Relaxed structures from a DFT study of one H2O molecule in hydrogenated amorphous silicon carbonitride (SiCN:H) with 21% H (modelled as Si46N32C26H28)

They can include metastable forms, forms that only their symmetry keeps from distorting, and reference structures, such as a clean host or a free molecule. Many lattices were held, and may come from another functional. Learned potentials proposed many of the starting structures, and made any amorphous part.

A cell of the film with one added H2O (26 C, 30 H, 32 N, 1 O and 46 Si atoms), relaxed in r2SCAN+rVV10:
135
Lattice="11.2786 -0.0256 -0.1867 -0.0251 11.1966 0.0234 -0.1869 0.023 10.8884" pbc="T T T"
N 6.584 1.049 0.204
Si 1.896 2.662 0.222
H 0.128 6.12 0.164
Si 4.713 0.853 0.311
Si 3.655 5.742 0.259
Si 7.069 5.441 0.483
H 2.448 7.984 0.48
C 0.849 1.122 0.617
Si 0.452 4.73 0.574
C 3.49 7.683 0.658
H 1.544 0.31 0.902
Si 9.102 2.974 0.914
N 7.674 3.905 1.006
C 2.299 4.434 1.01
Si 6.953 8.327 1.032
N 7.68 9.935 1.009
H 5.183 4.14 1.05
C 5.258 5.247 1.115
N 10.444 4.031 1.388
N 7.792 6.828 1.412
H 10.556 10.353 1.386
Si 10.739 0.624 1.605
H 4.536 0.943 1.767
H 7.118 3.615 1.808
Si 7.506 0.218 1.855
C 8.968 1.376 1.945
N 5.757 8.515 2.246
H 2.571 1.292 2.354
Si 4.03 8.222 2.386
O 1.31 7.573 2.514
H 0.631 8.265 2.48
Si 2.629 3.94 2.779
Si 10.495 4.506 3.048
Si 5.181 5.481 2.985
C 2.724 2.084 3.08
Si 8.119 6.409 3.099
H 9.436 8.986 3.3
N 9.842 6.082 3.406
N 3.404 9.606 3.374
C -0.038 1.036 3.499
N 6.938 5.13 3.478
N 4.162 6.892 3.46
H 1.37 7.316 3.463
H 3.657 1.895 3.605
Si 9.574 1.779 3.695
C 0.995 4.168 3.743
N 4.073 4.355 3.683
C 6.737 10.806 3.665
Si 6.552 8.855 3.759
N 9.324 3.496 3.884
Si 1.176 2.274 4.058
C 10.044 8.991 4.217
Si 4.76 10.441 4.29
H 7.07 2.734 4.456
C 7.614 7.526 4.478
Si 10.759 10.74 4.523
Si 7.772 4.018 4.579
Si 10.557 7.182 4.587
Si 2.55 9.644 5.007
H 5.523 2.963 5.122
Si 4.314 7.422 5.102
C 5.384 8.921 5.121
C 9.406 0.709 5.205
N 0.885 6.836 5.175
Si 1.179 5.126 5.294
Si 7.688 0.034 5.355
H 5.91 1.23 5.355
H 10.535 3.756 5.436
Si 4.196 4.643 5.41
C 3.634 11.173 5.531
Si 8.794 8.422 5.588
N 5.165 6.029 5.694
C 0.961 10.414 5.674
N 1.334 2.123 5.764
H 4.099 2.441 5.897
C 4.942 3.141 6.033
Si 6.82 6.395 5.962
Si 2.044 0.633 6.103
N 6.594 1.106 6.1
C 11.095 4.41 6.121
N 2.705 5.012 6.117
C 2.952 8.158 6.104
N 9.766 7.057 6.193
C 7.853 4.876 6.322
C 7.907 9.76 6.522
Si 6.232 9.026 6.704
Si 9.67 5.366 6.813
Si 1.436 7.439 6.8
H 3.554 8.58 6.922
Si 9.775 1.013 7.029
Si 0.703 3.024 7.087
Si 5.902 2.184 7.274
N 6.687 7.472 7.331
Si 3.988 11.007 7.329
H 8.445 1.267 7.552
Si 0.625 10.244 7.552
N 5.094 9.779 7.695
N 10.755 2.186 7.781
N 0.653 8.58 7.826
N 10.262 10.714 7.802
C 2.178 0.173 7.933
Si 2.631 4.977 7.894
N 1.397 6.159 7.971
C 4.642 1.286 8.18
C 2.142 3.259 8.194
Si 8.68 10.026 8.208
Si 7.727 4.39 8.261
H -0.158 8.209 8.321
N 9.454 4.582 8.423
N 6.988 2.795 8.493
H 5.384 9.869 8.655
Si 2.969 1.709 8.754
H 4.361 6.363 8.918
H 1.142 6.521 8.886
H 5.142 0.792 9.01
Si 7.222 7.482 8.98
N 8.728 8.443 8.96
Si 10.209 3.165 9.107
H 1.6 3.557 9.102
H 3.485 8.601 9.095
C 3.825 5.459 9.249
H 5.992 5.697 9.246
N 7.634 11.084 9.235
H 4.552 4.633 9.314
C 7.065 5.68 9.485
Si 7.54 1.593 9.699
H 9.183 8.465 9.877
N 9.042 2.39 10.167
N 0.327 3.561 10.232
C 6.15 8.419 10.174
Si 4.302 8.747 10.317
H 0.366 0.892 10.469
N 3.185 1.855 10.5
Si 6.54 10.364 10.46
N 4.707 10.453 10.645

A cell of the film with one added H2O (26 C, 30 H, 32 N, 1 O and 46 Si atoms), relaxed in r2SCAN+rVV10:
135
Lattice="11.2786 -0.0256 -0.1867 -0.0251 11.1966 0.0234 -0.1869 0.023 10.8884" pbc="T T T"
Si 4.659 0.908 0.093
Si 1.861 2.663 0.177
H 0.12 6.124 0.229
Si 3.645 5.736 0.259
Si 7.076 5.456 0.483
H 2.425 8.007 0.544
C 0.841 1.117 0.6
Si 0.439 4.714 0.582
C 3.463 7.674 0.715
H 1.555 0.311 0.856
Si 9.094 2.953 0.896
H 5.2 4.154 1.045
C 2.292 4.421 0.996
N 7.676 3.912 1.08
C 5.263 5.261 1.113
Si 6.931 8.397 1.058
N 7.526 10.089 1.073
N 10.446 3.996 1.392
N 7.783 6.864 1.435
H 10.581 10.326 1.387
Si 10.756 0.595 1.605
H 4.418 0.992 1.565
H 6.682 2.346 1.698
C 9.011 1.349 1.939
H 7.455 4.021 2.087
Si 7.572 0.187 2.19
H 2.567 1.272 2.344
H 5.494 1.459 2.251
N 5.771 8.507 2.314
O 6.456 1.681 2.413
Si 4.067 8.196 2.43
Si 2.632 3.92 2.758
Si 10.506 4.495 3.045
Si 5.19 5.471 2.984
C 2.732 2.064 3.065
Si 8.14 6.412 3.115
H 9.427 8.981 3.293
N 9.876 6.088 3.383
N 3.387 9.541 3.407
C -0.02 1.01 3.502
N 6.967 5.097 3.476
N 4.176 6.867 3.496
H 3.651 1.861 3.613
N 4.075 4.341 3.648
Si 9.603 1.776 3.713
C 1.009 4.155 3.728
Si 6.577 8.785 3.843
C 6.901 10.641 3.82
N 9.331 3.493 3.888
Si 1.185 2.259 4.049
C 10.032 8.99 4.211
Si 4.751 10.357 4.346
C 7.633 7.47 4.535
Si 10.766 10.721 4.525
Si 7.808 4.031 4.645
Si 10.609 7.204 4.553
H 7.141 2.743 4.66
H 5.445 2.858 4.978
Si 2.531 9.588 5.029
N 0.923 6.853 5.15
C 9.437 0.694 5.228
Si 4.308 7.375 5.152
C 5.385 8.861 5.177
H 5.947 1.138 5.305
Si 1.201 5.146 5.264
H 10.535 3.788 5.398
Si 4.205 4.614 5.379
C 3.619 11.13 5.531
Si 7.719 11.167 5.463
Si 8.825 8.403 5.61
N 5.186 5.981 5.713
C 0.954 10.373 5.683
N 1.329 2.101 5.753
H 4.047 2.411 5.854
C 4.925 3.073 5.915
Si 6.831 6.394 5.998
Si 2.029 0.603 6.089
N 6.593 1.041 6.086
C 11.106 4.426 6.085
N 2.725 5.012 6.095
N 9.833 7.073 6.187
C 2.958 8.132 6.15
C 7.897 4.923 6.334
C 7.941 9.714 6.592
Si 9.711 5.399 6.808
Si 1.418 7.435 6.803
Si 6.24 9.015 6.757
Si 9.792 0.999 7.049
H 3.555 8.563 6.967
Si 0.683 3.034 7.051
Si 5.892 2.182 7.184
Si 3.982 11.004 7.327
N 6.672 7.456 7.378
H 8.453 1.247 7.543
Si 0.629 10.232 7.57
N 5.093 9.788 7.723
N 10.741 2.209 7.771
N 10.283 10.71 7.838
C 2.168 0.171 7.918
Si 2.624 4.986 7.871
N 0.671 8.573 7.863
N 1.371 6.142 7.957
C 4.606 1.326 8.099
C 2.108 3.283 8.151
Si 7.749 4.416 8.222
N 7.007 2.827 8.349
Si 8.709 10.001 8.268
N 9.476 4.625 8.416
H -0.144 8.206 8.356
Si 2.932 1.739 8.67
H 5.36 9.88 8.691
H 5.138 0.887 8.938
H 4.359 6.361 8.917
H 1.131 6.501 8.876
Si 7.215 7.486 9.028
N 8.744 8.414 9.016
Si 10.186 3.192 9.091
H 1.575 3.566 9.065
H 3.483 8.541 9.127
C 3.812 5.463 9.245
N 7.678 11.085 9.236
H 4.533 4.631 9.312
H 5.993 5.675 9.258
C 7.066 5.666 9.495
Si 7.485 1.629 9.574
H 9.203 8.406 9.931
N 8.974 2.446 10.127
N 0.306 3.571 10.219
C 6.147 8.451 10.212
Si 4.29 8.752 10.347
N 3.118 1.9 10.399
H 0.338 0.891 10.456
Si 6.494 10.514 10.469
N 4.633 10.459 10.622
N 6.201 1.206 10.687

A cell of the film with one added H2O (26 C, 30 H, 32 N, 1 O and 46 Si atoms), relaxed in r2SCAN+rVV10:
135
Lattice="11.2786 -0.0256 -0.1867 -0.0251 11.1966 0.0234 -0.1869 0.023 10.8884" pbc="T T T"
N 6.578 1.032 0.22
Si 1.899 2.638 0.236
H 0.18 6.111 0.241
Si 4.704 0.847 0.31
Si 3.644 5.723 0.293
Si 7.074 5.445 0.484
H 2.388 7.978 0.49
C 0.819 1.106 0.603
Si 0.481 4.699 0.602
C 3.429 7.668 0.678
H 1.501 0.279 0.878
Si 9.113 2.971 0.932
N 7.688 3.907 0.993
C 2.325 4.395 1.046
Si 6.935 8.311 1.03
N 7.64 9.924 1.023
H 5.2 4.154 1.072
C 5.269 5.261 1.138
H 10.481 10.338 1.31
N 10.469 4.006 1.405
N 7.814 6.839 1.391
Si 10.686 0.593 1.57
H 4.519 0.951 1.762
H 7.148 3.638 1.814
Si 7.457 0.22 1.852
C 8.93 1.371 1.947
N 5.733 8.476 2.248
H 2.481 1.291 2.26
Si 4.016 8.186 2.389
Si 2.69 3.883 2.808
C 2.674 2.019 3.04
Si 5.203 5.479 3.033
Si 10.519 4.499 3.061
Si 8.157 6.431 3.078
H 9.423 8.964 3.237
C 11.191 0.947 3.285
N 7.001 5.149 3.449
N 9.884 6.09 3.391
N 4.071 6.84 3.428
N 3.327 9.536 3.364
H 3.586 1.727 3.547
Si 9.544 1.756 3.689
N 4.179 4.26 3.691
C 6.666 10.813 3.658
C 1.027 4.134 3.754
Si 6.527 8.856 3.756
N 9.335 3.48 3.882
Si 1.107 2.216 3.995
C 10.02 8.989 4.158
Si 4.681 10.402 4.28
C 7.625 7.546 4.457
Si 10.704 10.705 4.504
H 6.967 2.875 4.586
Si 7.815 4.068 4.584
Si 10.61 7.213 4.558
Si 2.489 9.543 5.01
Si 4.279 7.357 5.074
C 5.336 8.887 5.093
C 9.351 0.695 5.194
N 0.916 6.837 5.17
Si 7.594 0.077 5.348
H 5.841 1.451 5.317
Si 1.236 5.136 5.288
H 10.537 3.81 5.412
H 2.714 2.519 5.504
O 3.712 2.602 5.515
Si 4.272 4.459 5.452
N 5.214 5.999 5.529
C 3.534 11.081 5.52
Si 8.799 8.448 5.554
N 1.227 2.03 5.727
C 0.877 10.31 5.686
Si 6.831 6.417 5.92
Si 1.942 0.518 6.098
N 6.512 1.222 6.056
C 11.127 4.424 6.11
N 2.765 5.008 6.117
C 2.955 8.101 6.134
N 9.816 7.12 6.176
C 7.974 4.953 6.324
H 3.915 2.429 6.45
H 6.33 4.106 6.408
C 7.848 9.778 6.502
Si 6.186 9.005 6.678
C 5.368 3.786 6.775
Si 9.738 5.422 6.822
Si 1.428 7.408 6.822
H 3.57 8.542 6.927
Si 9.74 0.983 7.02
Si 0.657 2.998 7.059
N 6.631 7.457 7.315
Si 3.933 10.967 7.301
Si 5.948 2.189 7.388
H 8.41 1.201 7.547
H 5.233 4.458 7.629
Si 0.574 10.182 7.577
N 5.066 9.771 7.681
N 10.714 2.172 7.769
N 10.224 10.681 7.799
C 2.127 0.128 7.933
Si 2.627 4.943 7.884
N 0.667 8.533 7.899
N 1.378 6.109 7.973
C 4.594 1.259 8.139
C 2.121 3.209 8.144
Si 8.634 10.007 8.195
Si 7.795 4.387 8.28
H -0.153 8.15 8.369
N 9.513 4.603 8.454
N 7.092 2.74 8.567
H 5.367 9.867 8.637
Si 2.922 1.663 8.75
H 1.14 6.463 8.895
N 8.681 8.418 8.934
H 5.062 0.717 8.965
H 4.346 6.307 8.96
Si 7.176 7.464 8.962
Si 10.231 3.158 9.121
H 1.57 3.503 9.052
H 3.45 8.593 9.103
H 5.989 5.632 9.242
C 3.778 5.423 9.296
N 7.625 11.059 9.256
H 4.489 4.589 9.406
C 7.062 5.663 9.478
Si 7.595 1.559 9.752
H 9.147 8.433 9.846
N 9.106 2.356 10.208
N 0.367 3.56 10.23
C 6.113 8.398 10.177
Si 4.264 8.738 10.326
H 0.333 0.894 10.452
N 3.169 1.83 10.487
Si 6.516 10.342 10.467
N 4.685 10.446 10.644

A cell of the film with one added H2O (26 C, 30 H, 32 N, 1 O and 46 Si atoms), relaxed in r2SCAN+rVV10:
135
Lattice="11.2786 -0.0256 -0.1867 -0.0251 11.1966 0.0234 -0.1869 0.023 10.8884" pbc="T T T"
N 6.609 1.035 0.138
Si 1.909 2.672 0.18
H 0.11 6.107 0.209
Si 4.754 0.898 0.315
Si 3.57 5.806 0.33
Si 7.039 5.399 0.441
C 0.871 1.124 0.572
Si 0.423 4.695 0.562
H 2.367 8.041 0.627
H 1.57 0.309 0.839
C 3.412 7.73 0.788
Si 9.081 2.93 0.879
N 7.644 3.858 0.959
H 5.113 4.133 0.993
C 2.271 4.421 1.009
Si 6.932 8.293 0.999
N 7.681 9.89 0.966
C 5.221 5.236 1.061
H 10.583 10.331 1.305
N 10.423 3.977 1.357
N 7.768 6.788 1.364
Si 10.765 0.59 1.56
Si 7.545 0.147 1.847
H 4.616 1.1 1.763
H 7.097 3.575 1.771
C 8.981 1.328 1.912
N 5.766 8.482 2.241
H 2.569 1.217 2.338
Si 4.058 8.213 2.439
Si 2.61 3.871 2.746
Si 5.181 5.443 2.941
Si 10.494 4.445 3.017
Si 8.123 6.359 3.046
C 2.727 2.015 3.055
H 9.455 8.95 3.246
N 9.855 6.037 3.327
N 6.938 5.076 3.422
N 3.388 9.556 3.407
C -0.025 0.972 3.468
N 4.169 6.845 3.454
H 3.669 1.837 3.569
N 4.075 4.294 3.605
C 6.779 10.734 3.646
Si 9.587 1.721 3.666
C 0.995 4.092 3.713
Si 6.569 8.8 3.749
N 9.312 3.439 3.832
Si 1.185 2.208 4.044
C 10.052 8.943 4.17
Si 4.756 10.379 4.311
H 7.081 2.676 4.405
C 7.623 7.461 4.443
Si 7.773 3.967 4.529
Si 10.601 7.14 4.49
Si 10.783 10.676 4.493
H 5.56 2.867 5.014
Si 2.554 9.565 5.036
N 0.914 6.784 5.064
Si 4.313 7.344 5.106
C 5.391 8.853 5.104
C 9.44 0.65 5.186
H 5.967 1.139 5.272
Si 4.188 4.566 5.315
Si 1.186 5.075 5.259
Si 7.717 11.136 5.339
H 10.539 3.628 5.364
Si 8.823 8.346 5.542
N 5.18 5.934 5.64
C 3.645 11.099 5.561
N 1.354 2.054 5.75
C 0.967 10.347 5.676
H 4.123 2.326 5.809
C 4.969 3.026 5.916
Si 6.823 6.336 5.923
N 6.62 0.993 6.038
C 11.074 4.312 6.032
Si 2.052 0.567 6.107
N 2.728 4.939 6.075
N 9.804 6.991 6.12
C 2.951 8.067 6.116
C 7.856 4.823 6.271
C 7.93 9.678 6.491
Si 9.689 5.302 6.742
Si 1.382 7.354 6.721
Si 6.241 8.969 6.678
Si 9.804 0.956 7.016
H 3.533 8.479 6.954
Si 0.722 2.99 7.055
Si 5.949 2.047 7.199
H 4.926 3.921 7.307
N 6.666 7.408 7.299
Si 3.992 10.931 7.359
H 8.47 1.211 7.525
Si 0.63 10.17 7.552
N 1.202 5.971 7.737
N 5.104 9.701 7.693
N 10.777 2.14 7.762
N 0.675 8.499 7.816
N 10.269 10.649 7.797
C 2.182 0.115 7.943
Si 2.669 4.985 7.894
C 4.649 1.247 8.147
O 4.638 4.479 8.091
C 2.144 3.243 8.185
Si 7.723 4.351 8.207
Si 8.676 9.961 8.186
H -0.135 8.135 8.319
N 7.002 2.732 8.414
N 9.449 4.549 8.374
H 0.809 6.249 8.633
Si 2.964 1.678 8.727
H 5.343 9.585 8.666
H 4.665 3.892 8.869
H 5.143 0.79 9.004
Si 7.16 7.432 8.961
N 8.675 8.384 8.957
Si 10.208 3.137 9.068
H 1.551 3.506 9.067
H 4.186 6.544 9.074
H 5.938 5.628 9.21
H 3.358 8.806 9.224
N 7.631 11.035 9.193
C 3.24 6.06 9.367
H 2.534 6.896 9.374
C 7.015 5.627 9.45
Si 7.555 1.548 9.646
H 9.12 8.406 9.879
N 9.04 2.361 10.125
N 0.315 3.561 10.199
C 6.073 8.397 10.159
H 0.375 0.9 10.426
Si 4.225 8.8 10.414
Si 6.52 10.358 10.438
N 3.221 1.881 10.467
N 4.704 10.473 10.732

A cell of the film with one added H2O (26 C, 30 H, 32 N, 1 O and 46 Si atoms), relaxed in r2SCAN+rVV10:
135
Lattice="10.6766 -0.1583 -0.1676 -0.1569 11.6929 0.0446 -0.16 0.0459 11.3852" pbc="T T T"
H 10.021 2.555 0.139
H 9.232 3.887 0.236
Si 6.563 5.169 0.195
H 1.851 7.643 0.207
Si 3.737 9.56 0.191
C 6.694 11.18 0.191
H 2.158 1.497 0.279
C 3.667 11.354 0.316
H 7.449 0.373 0.443
H 1.211 4.778 0.388
Si 4.709 2.992 0.51
N 5.631 6.67 0.458
O 9.332 3.011 0.65
H 1.415 11.098 0.795
H 10.517 6.997 1.252
C 9.469 7.324 1.267
H 7.011 3.122 1.358
C 6.17 3.831 1.372
Si 9.347 9.14 1.442
N 4.895 9.086 1.541
H 9.82 0.615 1.716
N 3.867 2.126 1.759
Si 6.154 10.328 1.813
Si 3.954 0.402 2.022
H 8.935 6.676 1.96
Si 4.988 7.389 1.955
H 2.608 8.045 1.975
Si 1.027 11.168 2.201
H 2.61 6.335 2.306
H 0.461 1.854 2.404
H 5.942 4.085 2.41
C 7.749 9.527 2.387
C 0.039 0.849 2.513
C 3.14 7.268 2.535
N 0.086 9.731 2.455
H 6.262 0.862 2.617
H 3.902 2.651 2.639
H 6.927 6.063 2.696
C 5.64 0.018 2.972
H 3.835 4.821 2.989
H 8.066 10.339 3.077
N 2.52 11.497 3.136
C 6.275 6.736 3.267
Si 7.384 8.261 3.709
H 1.387 4.351 3.802
Si 10.395 8.968 3.848
N 3.912 4.845 4.004
Si 10.261 0.404 4.09
H 8.568 1.94 4.066
H 0.954 8.389 4.23
N 9.056 7.874 4.252
N 8.684 0.98 4.395
Si 2.926 7.685 4.373
H 1.414 1.992 4.67
Si 5.218 5.847 4.66
N 9.989 10.4 4.674
H 6.228 1.995 4.788
Si 2.325 4.94 4.796
Si 2.957 11.186 4.815
N 6.459 9.13 4.897
Si 5.858 0.565 4.966
C 3.28 9.391 5.092
N 0.657 1.608 5.234
N 1.797 6.589 5.194
N 4.378 7.204 5.161
H 7.528 6.55 5.6
Si 4.914 8.726 5.589
N 4.255 0.502 5.705
Si 8.773 7.282 5.862
N 1.748 11.148 6.01
Si 8.63 0.857 6.12
H 9.45 3.008 6.136
H 2.091 2.989 6.189
Si 9.979 9.859 6.347
C 2.483 3.989 6.351
C 5.553 5.237 6.41
Si 7.002 9.71 6.46
C 6.915 11.61 6.478
H 6.508 4.714 6.571
N 9.95 6.277 6.639
Si 0.864 7.084 6.58
N 0.641 8.815 6.599
Si 2.161 9.618 6.579
Si 1.04 0.706 6.667
N 8.8 2.483 6.724
C 8.548 8.842 6.933
C 10.057 -0.114 6.952
Si 4.281 3.981 7.041
H 7.694 6.009 7.303
C 5.547 8.84 7.34
Si 4.124 1.003 7.492
N 4.959 2.498 7.665
Si 5.571 6.867 7.709
Si 2.052 4.739 8.046
C 2.188 1.012 8.184
C 7.335 6.521 8.192
Si 6.953 0.324 8.293
C 1.449 6.479 8.25
C 2.782 9.538 8.325
Si 8.916 2.722 8.433
Si 10.236 6 8.402
N 3.642 4.573 8.47
Si 8.239 8.052 8.611
Si 4.597 9.807 8.611
Si 9.842 -0.082 8.748
N 9.126 4.449 8.776
C 5.017 11.611 8.773
N 7.361 1.966 8.867
N 10.126 1.603 9.11
Si 1.94 11.028 9.11
N 8.077 11.066 9.134
Si 2.609 7.765 9.199
Si 5.846 2.704 9.261
N 1.259 3.853 9.278
C 4.42 6.925 9.25
Si 1.143 2.142 9.403
Si 7.643 5.161 9.358
C 9.801 7.486 9.522
N 0.315 10.684 9.507
C 6.055 4.413 9.849
Si 4.383 5.156 9.815
C 7.292 8.397 10.236
N 4.699 9.333 10.297
Si 0.059 9.196 10.421
Si 5.542 7.847 10.456
Si 5.116 0.226 10.641
N 5.08 1.966 10.636
Si 7.756 10.167 10.591
Si 1.892 3.92 10.948
C 1.911 8.526 10.911
N 7.963 5.639 10.996
Si 8.615 7.208 10.975
N 1.576 2.235 11.063
N 3.563 4.34 11.172
N 9.39 9.802 11.237

A cell of the film with one added H2O (26 C, 30 H, 32 N, 1 O and 46 Si atoms), relaxed in r2SCAN+rVV10:
135
Lattice="10.6766 -0.1583 -0.1676 -0.1569 11.6929 0.0446 -0.16 0.0459 11.3852" pbc="T T T"
Si 6.573 5.17 0.19
H 1.877 7.624 0.201
Si 3.752 9.555 0.187
C 6.702 11.176 0.193
H 2.186 1.475 0.28
C 3.679 11.35 0.308
H 7.462 0.364 0.447
H 1.206 4.74 0.404
Si 4.707 2.993 0.511
N 5.638 6.669 0.46
H 1.428 11.069 0.781
H 10.514 6.981 1.272
C 9.47 7.319 1.271
H 7 3.104 1.365
C 6.176 3.833 1.371
Si 9.355 9.136 1.444
N 4.909 9.086 1.54
H 9.85 0.603 1.678
N 3.875 2.122 1.76
Si 6.164 10.33 1.816
Si 3.965 0.398 2.018
H 8.908 6.68 1.951
Si 5.001 7.391 1.954
H 2.621 8.044 1.973
Si 1.047 11.157 2.188
H 2.628 6.334 2.31
H 0.514 1.834 2.386
H 5.954 4.084 2.411
C 7.761 9.533 2.389
C 0.058 0.843 2.488
C 3.153 7.27 2.536
N 0.095 9.727 2.455
H 6.276 0.865 2.618
H 3.877 2.644 2.641
H 6.94 6.065 2.699
C 5.654 0.02 2.973
H 3.875 4.82 2.985
H 8.082 10.347 3.075
N 2.537 11.474 3.12
C 6.291 6.744 3.268
H 9.608 4.833 3.701
Si 7.394 8.269 3.709
H 1.441 4.364 3.768
Si 10.409 8.98 3.852
N 3.949 4.85 4
Si 10.317 0.412 4.079
H 8.693 2.015 4.151
H 0.967 8.401 4.238
N 9.071 7.882 4.253
N 8.753 1.025 4.408
Si 2.938 7.692 4.373
O 9.417 4.279 4.472
Si 5.24 5.858 4.661
N 10.01 10.413 4.68
H 6.249 1.994 4.794
Si 2.361 4.937 4.784
Si 2.958 11.206 4.811
N 6.471 9.132 4.899
Si 5.877 0.563 4.973
C 3.289 9.401 5.091
N 0.77 1.584 5.208
H 0.351 2.517 5.24
H 9.683 4.832 5.239
N 1.808 6.586 5.184
N 4.389 7.209 5.164
H 7.536 6.564 5.601
Si 4.923 8.734 5.591
N 4.274 0.493 5.711
Si 8.777 7.304 5.867
N 1.737 11.154 5.993
Si 8.699 0.833 6.13
H 2.182 2.962 6.084
H 8.593 3.173 6.18
C 2.504 3.975 6.333
C 5.567 5.246 6.413
Si 9.997 9.86 6.356
Si 7.014 9.713 6.462
C 6.951 11.61 6.471
H 6.525 4.73 6.578
N 9.958 6.263 6.613
Si 0.883 7.081 6.574
N 0.652 8.81 6.604
Si 2.168 9.629 6.574
Si 1.051 0.715 6.678
N 8.971 2.427 6.76
C 8.561 8.845 6.938
Si 4.297 3.982 7.038
C 9.926 11.555 7.038
H 7.706 6.016 7.301
C 5.56 8.841 7.34
Si 4.139 1.005 7.491
N 4.981 2.499 7.662
Si 5.583 6.871 7.711
Si 2.055 4.711 8.035
C 2.207 1.007 8.187
C 1.456 6.462 8.238
C 7.347 6.522 8.193
Si 6.975 0.331 8.291
C 2.794 9.539 8.32
Si 10.246 5.985 8.4
Si 8.958 2.704 8.466
N 3.646 4.564 8.466
Si 8.25 8.051 8.616
Si 4.611 9.81 8.609
Si 9.858 -0.101 8.777
N 9.125 4.445 8.755
C 5.037 11.613 8.769
N 7.376 1.974 8.891
N 10.143 1.58 9.136
Si 1.96 11.027 9.122
N 8.085 11.064 9.145
C 4.428 6.92 9.246
Si 2.621 7.76 9.191
Si 5.856 2.705 9.267
N 1.261 3.842 9.279
Si 1.161 2.127 9.41
Si 7.653 5.158 9.363
C 9.814 7.478 9.518
N 0.338 10.676 9.53
C 6.06 4.414 9.848
Si 4.386 5.152 9.811
C 7.302 8.392 10.238
N 4.712 9.329 10.293
Si 0.077 9.184 10.427
Si 5.552 7.842 10.455
Si 5.128 0.226 10.637
N 5.089 1.967 10.641
Si 7.763 10.159 10.595
Si 1.898 3.903 10.95
C 1.928 8.512 10.909
N 1.641 2.215 11.046
N 7.966 5.64 10.993
Si 8.626 7.199 10.973
N 3.567 4.346 11.173
N 9.399 9.79 11.238

A cell of the film with one added H2O (26 C, 30 H, 32 N, 1 O and 46 Si atoms), relaxed in r2SCAN+rVV10:
135
Lattice="10.6766 -0.1583 -0.1676 -0.1569 11.6929 0.0446 -0.16 0.0459 11.3852" pbc="T T T"
H 2.213 1.443 0.235
Si 6.573 5.179 0.197
H 1.848 7.653 0.21
Si 3.735 9.568 0.195
C 6.691 11.184 0.196
C 3.668 11.363 0.323
H 1.206 4.709 0.443
H 7.445 0.375 0.455
Si 4.717 3.002 0.519
N 5.632 6.677 0.463
H 1.411 11.107 0.795
H 10.512 7.001 1.258
C 9.467 7.335 1.269
H 7.018 3.12 1.353
C 6.185 3.838 1.373
Si 9.345 9.15 1.442
N 4.891 9.09 1.545
H 9.838 0.633 1.692
N 3.882 2.134 1.772
Si 6.15 10.331 1.818
Si 3.956 0.41 2.027
H 8.92 6.689 1.953
Si 4.99 7.393 1.96
H 2.605 8.033 1.974
Si 1.027 11.177 2.201
H 2.623 6.323 2.311
H 0.491 1.859 2.399
H 5.993 4.081 2.42
C 7.748 9.535 2.391
C 0.041 0.867 2.51
C 3.142 7.263 2.536
N 0.084 9.743 2.456
H 6.261 0.866 2.627
H 3.942 2.652 2.654
H 6.927 6.065 2.704
C 5.638 0.02 2.978
H 3.854 4.799 3.007
H 8.062 10.348 3.08
N 2.519 11.505 3.138
C 6.276 6.744 3.269
Si 7.38 8.267 3.711
H 1.402 4.351 3.811
Si 10.394 8.972 3.847
N 3.927 4.84 4.021
Si 10.251 0.411 4.087
H 8.538 1.945 4.086
H 0.949 8.386 4.226
H 8.649 4.702 4.311
N 9.054 7.875 4.255
N 8.675 0.977 4.396
O 7.946 4.037 4.376
Si 2.935 7.682 4.373
H 1.402 2.009 4.676
Si 5.242 5.843 4.669
N 9.988 10.404 4.673
H 6.22 1.995 4.793
Si 2.339 4.943 4.808
Si 2.958 11.186 4.814
N 6.459 9.138 4.9
Si 5.854 0.568 4.969
C 3.28 9.39 5.091
N 0.648 1.617 5.238
N 1.801 6.591 5.196
N 4.387 7.204 5.157
H 8.038 3.669 5.282
H 7.514 6.58 5.612
Si 4.915 8.726 5.59
N 4.252 0.501 5.709
Si 8.766 7.302 5.873
N 1.743 11.148 6.001
Si 8.627 0.84 6.118
H 9.665 2.832 6.209
H 2.101 2.99 6.202
Si 9.981 9.864 6.346
C 7.066 -0.077 6.441
C 2.478 3.996 6.367
C 5.541 5.257 6.436
Si 6.998 9.716 6.465
H 6.492 4.736 6.61
N 9.944 6.282 6.633
Si 0.863 7.086 6.58
N 0.64 8.817 6.597
Si 2.161 9.62 6.576
Si 1.042 0.706 6.664
N 8.833 2.49 6.707
C 8.548 8.856 6.94
C 10.058 -0.112 6.952
Si 4.274 3.995 7.057
H 7.688 6.024 7.305
C 5.543 8.847 7.344
Si 4.121 1.01 7.493
N 4.954 2.507 7.667
Si 5.566 6.874 7.721
Si 2.045 4.742 8.066
C 2.188 1.016 8.176
C 7.333 6.533 8.197
Si 6.951 0.335 8.295
C 1.443 6.484 8.252
C 2.78 9.544 8.324
Si 8.922 2.732 8.435
Si 10.23 6.006 8.403
N 3.634 4.574 8.491
Si 8.236 8.063 8.617
Si 4.596 9.816 8.615
Si 9.842 -0.072 8.749
N 7.361 1.988 8.849
N 9.121 4.459 8.762
C 5.016 11.621 8.777
N 10.131 1.612 9.099
Si 1.937 11.034 9.103
N 8.076 11.085 9.14
Si 2.606 7.772 9.204
Si 5.842 2.717 9.26
N 1.252 3.859 9.3
C 4.415 6.933 9.26
Si 1.146 2.145 9.405
Si 7.645 5.171 9.365
C 9.8 7.497 9.522
N 0.313 10.693 9.508
Si 4.38 5.164 9.831
C 6.055 4.422 9.851
C 7.29 8.41 10.239
N 4.697 9.343 10.301
Si 0.058 9.205 10.422
Si 5.541 7.856 10.463
Si 5.113 0.234 10.645
N 5.091 1.975 10.642
Si 7.756 10.177 10.593
C 1.908 8.536 10.914
N 1.637 2.202 11.04
Si 1.898 3.894 10.969
N 7.958 5.657 10.992
Si 8.615 7.216 10.976
N 3.565 4.347 11.189
N 9.389 9.814 11.239
